Relaxed structures from a DFT study of an adatom of Sc on free-standing monolayer 2H-WSe2

They can include metastable forms and reference structures, such as a clean host or a free molecule. Learned potentials proposed many of the starting structures, and made any amorphous part.

A slab (ScSe72W36, charge +1, net moment 2 μB), relaxed in rev-vdW-DF2:
109
Lattice="19.8263 0 0 -9.9132 17.1701 0 0 0 19" pbc="T T F"
Se -0.003 1.912 6.947
Se 3.299 1.911 6.934
Se 6.608 1.91 6.922
Se 9.915 1.91 6.931
Se 13.215 1.909 6.941
Se 1.651 4.766 6.936
Se 4.955 4.77 6.923
Se 8.259 4.77 6.921
Se 11.565 4.767 6.931
Se 14.869 4.761 6.946
Se -3.303 7.621 6.934
Se 0.001 7.628 6.93
Se 3.305 7.631 6.927
Se 6.607 7.632 6.923
Se 9.911 7.631 6.922
Se 13.217 7.628 6.925
Se -4.956 10.491 6.923
Se -1.649 10.491 6.926
Se 1.656 10.494 6.93
Se 4.959 10.495 6.936
Se 8.255 10.496 6.934
Se 11.563 10.492 6.924
Se -6.614 13.358 6.929
Se -3.302 13.355 6.923
Se 0.009 13.358 6.934
Se 6.604 13.355 6.947
Se 9.91 13.353 6.936
Se -8.261 16.22 6.936
Se -4.957 16.219 6.924
Se -1.65 16.218 6.925
Se 1.659 16.221 6.946
Se 16.525 1.899 6.987
Se -1.65 4.76 6.95
Se 3.313 13.358 6.95
Se 4.965 16.218 6.987
Se 8.252 16.221 6.991
W 0.027 0.017 8.637
W 3.31 0.001 8.614
W 6.609 0.003 8.605
W 9.906 0.004 8.614
W 13.205 0.023 8.637
W 1.652 2.864 8.627
W 4.959 2.865 8.607
W 8.258 2.865 8.606
W 11.56 2.865 8.622
W 14.844 2.861 8.637
W 0.006 5.727 8.621
W 3.308 5.724 8.61
W 6.608 5.724 8.604
W 9.908 5.724 8.606
W 13.211 5.728 8.614
W 16.521 5.719 8.626
W -1.651 8.585 8.611
W 1.654 8.584 8.61
W 4.958 8.582 8.61
W 8.259 8.581 8.607
W 11.563 8.583 8.605
W 14.868 8.584 8.608
W -6.609 11.444 8.605
W -3.304 11.447 8.604
W 0.001 11.446 8.611
W 3.305 11.439 8.621
W 6.607 11.446 8.626
W 9.915 11.441 8.614
W -4.954 14.31 8.605
W -1.652 14.31 8.608
W 1.656 14.311 8.626
W 8.26 14.277 8.637
W 11.561 14.311 8.618
W 16.516 0.003 8.675
W -1.63 2.863 8.651
W 4.966 14.288 8.651
Se 0.021 1.911 10.332
Se 3.318 1.91 10.296
Se 6.609 1.91 10.288
Se 9.899 1.912 10.295
Se 13.193 1.922 10.327
Se 16.523 1.963 10.342
Se -1.64 4.793 10.313
Se 1.663 4.778 10.302
Se 4.961 4.771 10.29
Se 8.257 4.772 10.288
Se 11.554 4.779 10.295
Se 14.855 4.787 10.306
Se -3.306 7.639 10.295
Se 0.003 7.639 10.296
Se 3.306 7.63 10.292
Se 6.61 7.626 10.29
Se 9.912 7.63 10.288
Se 13.214 7.638 10.291
Se -4.955 10.494 10.287
Se -1.655 10.494 10.29
Se 1.647 10.487 10.296
Se 4.955 10.48 10.302
Se 8.266 10.48 10.296
Se 11.571 10.486 10.289
Se 3.29 13.333 10.313
Se 6.616 13.335 10.331
Se 9.931 13.331 10.309
Se -6.603 13.351 10.288
Se -3.305 13.353 10.287
Se -0.007 13.352 10.295
Se -8.232 16.213 10.309
Se -4.948 16.215 10.29
Se -1.66 16.216 10.291
Se 1.63 16.22 10.306
Se 4.91 16.188 10.342
Se 8.316 16.184 10.329
Sc 6.659 17.141 12.079

A slab (ScSe72W36, net moment 3 μB), relaxed in rev-vdW-DF2:
109
Lattice="19.8263 0 0 -9.9132 17.1701 0 0 0 19" pbc="T T F"
Se 0 1.893 6.941
Se 3.306 1.909 6.899
Se 6.606 1.909 6.902
Se 9.913 1.908 6.897
Se 13.221 1.909 6.902
Se 16.521 1.909 6.899
Se -1.654 4.764 6.908
Se 1.654 4.764 6.908
Se 4.957 4.766 6.902
Se 8.262 4.77 6.896
Se 11.565 4.77 6.895
Se 14.87 4.766 6.902
Se -3.304 7.63 6.9
Se 0 7.623 6.906
Se 3.304 7.63 6.9
Se 6.61 7.631 6.897
Se 9.914 7.63 6.895
Se 13.218 7.631 6.897
Se -4.957 10.493 6.9
Se -1.652 10.493 6.9
Se 1.652 10.493 6.9
Se 4.958 10.494 6.899
Se 8.264 10.494 6.902
Se 11.563 10.494 6.902
Se -6.614 13.356 6.908
Se -3.311 13.358 6.906
Se 0 13.354 6.9
Se 3.311 13.358 6.906
Se 6.615 13.356 6.907
Se 9.914 13.352 6.899
Se -8.274 16.223 6.941
Se -4.961 16.221 6.908
Se -1.653 16.216 6.899
Se 1.653 16.216 6.899
Se 4.961 16.22 6.908
Se 8.274 16.223 6.941
W 0 0 8.638
W 3.314 0.023 8.596
W 6.613 0.003 8.584
W 9.913 0.001 8.58
W 13.213 0.002 8.583
W 16.512 0.022 8.595
W 1.677 2.859 8.596
W 4.955 2.86 8.588
W 8.263 2.865 8.579
W 11.564 2.864 8.579
W 14.872 2.86 8.587
W 18.15 2.859 8.596
W 0 5.715 8.59
W 3.309 5.726 8.584
W 6.612 5.723 8.579
W 9.913 5.723 8.577
W 13.215 5.723 8.579
W 16.518 5.726 8.584
W -4.957 8.584 8.58
W -1.653 8.585 8.582
W 1.654 8.586 8.582
W 4.958 8.584 8.58
W 8.263 8.582 8.579
W 11.564 8.582 8.579
W -3.304 11.445 8.582
W 0 11.447 8.581
W 3.305 11.445 8.582
W 6.609 11.442 8.583
W 9.914 11.449 8.587
W 13.218 11.442 8.584
W -4.964 14.313 8.59
W -1.651 14.309 8.582
W 1.651 14.309 8.582
W 4.964 14.313 8.589
W 8.276 14.288 8.596
W 11.551 14.289 8.596
Se 3.314 1.913 10.295
Se 6.615 1.911 10.265
Se 9.913 1.909 10.261
Se 13.212 1.911 10.265
Se 16.512 1.913 10.295
Se 0 1.952 10.313
Se -1.663 4.779 10.273
Se 1.664 4.78 10.273
Se 4.962 4.773 10.265
Se 8.264 4.771 10.261
Se 11.563 4.771 10.261
Se 14.864 4.773 10.265
Se -3.306 7.634 10.263
Se 0 7.631 10.264
Se 3.307 7.634 10.263
Se 6.611 7.63 10.261
Se 9.914 7.628 10.261
Se 13.216 7.63 10.261
Se -4.955 10.489 10.263
Se -1.651 10.493 10.264
Se 1.652 10.494 10.264
Se 4.956 10.49 10.263
Se 8.261 10.486 10.265
Se 11.566 10.486 10.265
Se -6.605 13.34 10.273
Se 6.606 13.339 10.272
Se 9.913 13.343 10.295
Se -3.304 13.354 10.263
Se 0 13.353 10.264
Se 3.305 13.354 10.263
Se -8.222 16.194 10.312
Se -4.942 16.221 10.272
Se -1.649 16.217 10.263
Se 1.649 16.217 10.263
Se 4.942 16.221 10.272
Se 8.222 16.193 10.311
Sc 9.912 17.168 12.105

A slab (ScSe72W36, charge -1), relaxed in rev-vdW-DF2:
109
Lattice="19.8263 0 0 -9.9132 17.1701 0 0 0 19" pbc="T T F"
Se 4.954 4.768 7.143
Se 8.261 4.766 7.136
Se 11.568 4.768 7.142
Se 6.606 7.634 7.137
Se 9.916 7.634 7.137
Se 8.261 10.497 7.143
Se 0.013 1.915 7.234
Se 3.297 1.9 7.182
Se 6.604 1.901 7.155
Se 9.918 1.901 7.155
Se 13.225 1.9 7.182
Se 16.509 1.915 7.234
Se 1.642 4.767 7.182
Se 14.88 4.767 7.182
Se -3.296 7.617 7.17
Se -0.008 7.617 7.17
Se 3.296 7.631 7.155
Se 13.226 7.631 7.155
Se -4.954 10.495 7.163
Se -1.652 10.487 7.168
Se 1.65 10.495 7.163
Se 4.953 10.501 7.155
Se 11.569 10.501 7.156
Se -6.617 13.369 7.171
Se -3.31 13.358 7.168
Se 0.005 13.358 7.168
Se 3.313 13.369 7.171
Se 6.606 13.366 7.183
Se 9.916 13.366 7.183
Se -4.973 16.217 7.17
Se -1.652 16.214 7.163
Se 1.669 16.217 7.17
Se 8.261 16.201 7.233
Se -1.652 4.681 7.274
Se -8.338 16.261 7.275
Se 5.033 16.261 7.274
W 4.965 2.872 8.839
W 8.261 2.863 8.824
W 11.557 2.872 8.839
W 3.317 5.726 8.839
W 6.613 5.726 8.818
W 9.909 5.726 8.818
W 13.205 5.726 8.839
W -4.95 8.586 8.844
W 1.646 8.586 8.844
W 4.958 8.585 8.824
W 8.261 8.581 8.818
W 11.564 8.585 8.824
W -3.304 11.447 8.845
W -0.001 11.447 8.845
W 6.613 11.436 8.84
W 9.909 11.436 8.84
W -6.605 11.453 8.844
W 3.3 11.453 8.844
W -1.652 14.308 8.845
W -3.307 17.164 8.844
W 0.002 17.164 8.844
W 3.328 0.011 8.876
W 13.194 0.011 8.876
W 16.646 0.071 8.947
W 19.702 0.071 8.947
W 18.174 2.72 8.947
W 1.7 2.889 8.888
W 14.822 2.889 8.887
W 0.021 5.738 8.876
W 16.501 5.738 8.876
W -1.652 8.582 8.855
W -4.96 14.311 8.855
W 1.655 14.311 8.855
W 4.954 14.284 8.877
W 8.261 14.255 8.889
W 11.568 14.284 8.877
Se 6.621 1.913 10.513
Se 9.901 1.913 10.513
Se -1.652 4.747 10.536
Se 4.977 4.782 10.517
Se 8.261 4.774 10.499
Se 11.545 4.782 10.517
Se -3.306 7.648 10.547
Se 0.002 7.648 10.547
Se 3.315 7.64 10.513
Se 6.612 7.63 10.5
Se 9.91 7.63 10.5
Se 13.207 7.64 10.513
Se -4.957 10.493 10.525
Se -1.652 10.496 10.527
Se 1.652 10.493 10.525
Se 4.955 10.48 10.513
Se 8.261 10.47 10.518
Se 11.567 10.48 10.513
Se -6.595 13.345 10.548
Se 3.291 13.345 10.548
Se -3.302 13.354 10.527
Se -0.003 13.354 10.527
Se -8.281 16.229 10.537
Se -4.941 16.21 10.548
Se -1.652 16.217 10.525
Se 1.637 16.21 10.548
Se 4.976 16.229 10.537
Se 3.363 1.913 10.553
Se 13.159 1.913 10.553
Se 1.686 4.818 10.553
Se 14.836 4.818 10.552
Se 6.584 13.302 10.553
Se 9.938 13.302 10.553
Se 0.211 2.03 10.764
Se 16.311 2.029 10.764
Se 8.261 15.974 10.765
Sc 18.174 0.956 11.864
